Relaxed crystal structures

CuZn4 (P3m1), relaxed in r2SCAN:
{"group": "P3m1", "cell": {"a": 2.705, "c": 10.608}, "sites": [["Zn", "1a", 0, 0, 0], ["Cu", "1b", "1/3", "2/3", 0.191], ["Zn", "1c", "2/3", "1/3", 0.3806], ["Zn", "1b", "1/3", "2/3", 0.5859], ["Zn", "1c", "2/3", "1/3", 0.7922]]}

MgMoZnB2 (P3m1), relaxed in r2SCAN:
{"group": "P3m1", "cell": {"a": 2.986, "c": 7.927}, "sites": [["B", "1a", 0, 0, 0.0007], ["B", "1c", "2/3", "1/3", 0], ["Mo", "1b", "1/3", "2/3", 0.1981], ["Zn", "1c", "2/3", "1/3", 0.4717], ["Mg", "1b", "1/3", "2/3", 0.7703]]}

Ag3HgZn (P3m1), relaxed in r2SCAN:
{"group": "P3m1", "cell": {"a": 2.986, "c": 11.521}, "sites": [["Ag", "1a", 0, 0, 0], ["Ag", "1b", "1/3", "2/3", 0.2016], ["Zn", "1c", "2/3", "1/3", 0.3829], ["Hg", "1b", "1/3", "2/3", 0.5858], ["Ag", "1c", "2/3", "1/3", 0.7997]]}

ZnRh2Te2 (P3m1), relaxed in r2SCAN:
{"group": "P3m1", "cell": {"a": 3.723, "c": 8.817}, "sites": [["Te", "1a", 0, 0, 0], ["Rh", "1b", "1/3", "2/3", 0.1557], ["Zn", "1c", "2/3", "1/3", 0.3259], ["Rh", "1b", "1/3", "2/3", 0.5024], ["Te", "1c", "2/3", "1/3", 0.6615]]}

Co4Zn (P3m1), relaxed in r2SCAN:
{"group": "P3m1", "cell": {"a": 2.513, "c": 10.249}, "sites": [["Co", "1a", 0, 0, 0], ["Zn", "1b", "1/3", "2/3", 0.2092], ["Co", "1c", "2/3", "1/3", 0.4201], ["Co", "1b", "1/3", "2/3", 0.6092], ["Co", "1c", "2/3", "1/3", 0.8084]]}
